Relaxed structures: P63/mmc Be(10-11) on P4mm PbTiO3(100)

7 cells of Be(10-11) on 4 of PbTiO3(100), with [10-1-2] along [001]; the film is strained by +1.4% and −1.6% in the plane and +0.3% along its normal. The learned potential PET-MAD placed the film on the substrate, for up to three pairs of terminations. DFT then relaxed up to 6 Å on each side of the interface, with the rest of the substrate held and the rest of the film rigid, and the same atoms of each slab alone.

The strained slab of P63/mmc Be(10-11) alone (Be84), relaxed in r2SCAN+rVV10:
84
Lattice="0 8.2659 0 -7.7907 -4.1329 0 0 0 22.4" pbc="T T F"
Be -7.698 -1.549 6.79
Be -5.473 -1.549 6.79
Be -3.247 -1.549 6.79
Be -6.586 2.584 6.79
Be -4.36 2.584 6.79
Be -2.134 2.584 6.79
Be -1.021 6.717 6.79
Be -6.588 -3.422 6.999
Be -7.701 0.711 6.999
Be -5.475 0.711 6.999
Be -3.249 0.711 6.999
Be -1.024 0.712 6.999
Be -4.362 4.844 6.999
Be -2.136 4.844 6.999
Be -6.59 -0.567 8.447
Be -4.364 -0.568 8.447
Be -2.139 -0.568 8.447
Be -7.703 3.565 8.447
Be -5.478 3.565 8.447
Be -3.252 3.566 8.447
Be -1.026 3.565 8.447
Be -7.688 -2.481 8.777
Be -5.462 -2.482 8.777
Be -6.575 1.651 8.777
Be -4.349 1.652 8.777
Be -2.123 1.651 8.777
Be -3.236 5.784 8.777
Be -1.01 5.784 8.777
Be -7.691 0.372 10.187
Be -5.465 0.371 10.187
Be -3.239 0.372 10.187
Be -1.013 0.371 10.187
Be -6.578 4.504 10.187
Be -4.352 4.504 10.187
Be -2.126 4.504 10.187
Be -6.567 -1.542 10.483
Be -4.342 -1.542 10.483
Be -7.68 2.591 10.483
Be -5.455 2.591 10.483
Be -3.229 2.591 10.483
Be -1.003 2.591 10.483
Be -2.116 6.724 10.483
Be -7.682 -2.811 11.911
Be -5.456 -2.811 11.911
Be -6.569 1.322 11.911
Be -4.343 1.322 11.911
Be -2.117 1.322 11.911
Be -3.23 5.455 11.911
Be -1.004 5.455 11.911
Be -7.684 -0.588 12.198
Be -5.458 -0.588 12.198
Be -3.232 -0.588 12.198
Be -6.571 3.545 12.198
Be -4.345 3.545 12.198
Be -2.119 3.545 12.198
Be -1.006 7.678 12.198
Be -6.57 -1.871 13.61
Be -4.345 -1.871 13.61
Be -7.683 2.262 13.61
Be -5.457 2.262 13.61
Be -3.232 2.262 13.61
Be -1.006 2.262 13.61
Be -2.119 6.395 13.61
Be -7.684 -3.79 13.938
Be -6.571 0.343 13.938
Be -4.345 0.343 13.938
Be -2.119 0.343 13.938
Be -5.458 4.476 13.938
Be -3.232 4.476 13.938
Be -1.007 4.476 13.938
Be -7.686 -0.949 15.372
Be -5.46 -0.949 15.372
Be -3.234 -0.949 15.372
Be -6.573 3.184 15.372
Be -4.347 3.184 15.372
Be -2.121 3.184 15.372
Be -1.008 7.317 15.372
Be -6.572 -2.828 15.59
Be -7.684 1.305 15.59
Be -5.459 1.305 15.59
Be -3.233 1.305 15.59
Be -1.007 1.306 15.59
Be -4.346 5.438 15.59
Be -2.12 5.438 15.59

The interface (Be84O60Pb20Ti20), relaxed in r2SCAN+rVV10:
184
Lattice="0 8.2659 0 -7.7907 -4.1329 0 0 0 43.2" pbc="T T F"
O -7.788 -1.623 7.21
O -3.892 -1.623 7.21
O -7.788 2.51 7.21
O -3.892 2.51 7.21
O -5.842 0.468 7.32
O -1.947 0.468 7.32
O -5.842 4.601 7.32
O -1.947 4.601 7.32
Ti -5.845 -1.897 7.399
Ti -5.845 2.236 7.399
Ti -1.95 2.236 7.399
Ti -1.95 6.369 7.399
Pb -3.896 0.076 9.063
Pb 0 0.076 9.063
Pb -3.896 4.209 9.063
Pb 0 4.209 9.063
O -5.843 -1.621 9.208
O -5.843 2.512 9.208
O -1.948 2.512 9.208
O -1.948 6.645 9.208
Ti -5.849 -1.906 11.194
O -7.79 -1.584 11.171
O -3.894 -1.584 11.171
O -5.844 0.461 11.174
O -1.949 0.462 11.174
Ti -5.849 2.227 11.194
Ti -1.954 2.227 11.194
O -7.79 2.549 11.171
O -3.894 2.549 11.171
O -5.844 4.594 11.174
O -1.949 4.594 11.174
Ti -1.954 6.36 11.194
O -5.843 -1.59 13.107
Pb -3.895 0.016 13.107
Pb 0 0.016 13.107
O -5.843 2.542 13.107
O -1.948 2.542 13.107
Pb -3.895 4.149 13.107
Pb 0 4.149 13.107
O -1.948 6.676 13.107
Ti -5.843 -1.902 15.055
O -3.895 -1.59 15.055
O -5.843 0.443 15.055
O -1.948 0.443 15.055
Ti -5.843 2.231 15.055
Ti -1.948 2.231 15.055
O -3.895 2.542 15.055
O 0 2.542 15.055
O -5.843 4.576 15.055
O -1.948 4.576 15.055
Ti -1.948 6.364 15.055
O 0 6.676 15.055
O -5.843 -1.59 17.003
Pb -3.895 0.016 17.003
Pb 0 0.016 17.003
O -5.843 2.542 17.003
O -1.948 2.542 17.003
Pb -3.895 4.149 17.003
Pb 0 4.149 17.003
O -1.948 6.676 17.003
Ti -5.843 -1.902 18.951
O -3.895 -1.59 18.951
O -5.843 0.443 18.951
O -1.948 0.443 18.951
Ti -5.843 2.231 18.951
Ti -1.948 2.231 18.951
O -3.895 2.542 18.951
O 0 2.542 18.951
O -5.843 4.576 18.951
O -1.948 4.576 18.951
Ti -1.948 6.364 18.951
O 0 6.676 18.951
Pb -7.681 -4.059 20.903
O -5.833 -1.58 20.895
Pb -7.787 -0.016 20.93
Pb -4.006 0.075 20.903
O -1.952 2.532 20.915
O -5.849 2.554 20.897
Pb -3.897 4.117 20.928
O -1.951 6.657 20.87
Ti -1.949 6.476 22.66
O -5.889 0.451 22.803
Ti -1.944 2.15 22.841
O -3.887 2.519 22.826
O -0.008 2.509 22.806
O -5.796 4.58 22.813
Ti -5.79 -1.894 22.885
O -3.865 -1.598 22.869
O -1.949 0.378 22.862
Ti -5.895 2.24 22.888
O -0.036 6.668 22.866
O -1.951 4.693 22.966
Pb -3.853 4.192 24.701
Pb -0.024 4.198 24.706
O -5.834 -1.663 24.804
O -5.872 2.478 24.81
O -1.935 2.54 24.816
Pb -7.707 -3.84 25.041
Pb -3.968 0.3 25.06
Be -5.496 -1.948 26.295
Be -6.2 2.174 26.303
Be -1.94 2.172 26.326
O -1.946 5.876 26.303
Be -3.216 6.499 27.07
Be -0.672 6.49 27.079
Be -7.596 -1.765 27.345
Be -4.081 2.361 27.341
Be -1.94 4.682 27.386
Be -7.377 0.461 27.507
Be -5.213 0.469 27.544
Be -6.465 4.605 27.542
Be -4.298 4.593 27.513
Be -3.021 0.513 27.586
Be -0.859 0.512 27.593
Be -6.39 -0.79 28.912
Be -1.939 -0.782 28.923
Be -5.291 3.339 28.903
Be -3.085 3.388 28.914
Be -0.805 3.383 28.92
Be -4.135 -0.79 28.981
Be -7.539 3.341 28.963
Be -5.305 -2.693 29.215
Be -6.37 1.438 29.21
Be -1.943 1.494 29.226
Be -3.09 5.579 29.188
Be -0.797 5.577 29.193
Be -7.528 -2.689 29.267
Be -4.152 1.441 29.265
Be -1.937 4.31 30.627
Be -7.499 0.183 30.661
Be -5.262 0.172 30.669
Be -3.05 0.179 30.677
Be -0.834 0.179 30.67
Be -6.406 4.308 30.668
Be -4.171 4.315 30.658
Be -6.393 -1.735 30.927
Be -4.167 -1.737 30.938
Be -7.509 2.394 30.936
Be -5.284 2.396 30.928
Be -1.942 6.532 30.918
Be -3.049 2.403 30.952
Be -0.832 2.407 30.952
Be -7.504 -2.998 32.373
Be -6.391 1.135 32.373
Be -4.165 1.135 32.373
Be -1.939 1.135 32.373
Be -5.278 5.268 32.373
Be -3.052 5.268 32.373
Be -0.826 5.268 32.373
Be -7.505 -0.775 32.66
Be -5.28 -0.775 32.66
Be -3.054 -0.775 32.66
Be -6.393 3.358 32.66
Be -4.167 3.358 32.66
Be -1.941 3.358 32.66
Be -0.828 7.491 32.66
Be -6.392 -2.058 34.072
Be -4.166 -2.058 34.072
Be -7.505 2.075 34.072
Be -5.279 2.075 34.072
Be -3.053 2.075 34.072
Be -0.828 2.075 34.072
Be -1.94 6.208 34.072
Be -7.506 -3.977 34.4
Be -6.393 0.155 34.4
Be -4.167 0.155 34.4
Be -1.941 0.155 34.4
Be -5.28 4.288 34.4
Be -3.054 4.288 34.4
Be -0.829 4.288 34.4
Be -7.508 -1.137 35.834
Be -5.282 -1.137 35.834
Be -3.056 -1.137 35.834
Be -6.395 2.996 35.834
Be -4.169 2.996 35.834
Be -1.943 2.996 35.834
Be -0.83 7.129 35.834
Be -6.393 -3.015 36.051
Be -7.506 1.118 36.051
Be -5.28 1.118 36.051
Be -3.055 1.118 36.051
Be -0.829 1.118 36.051
Be -4.168 5.251 36.051
Be -1.942 5.251 36.051
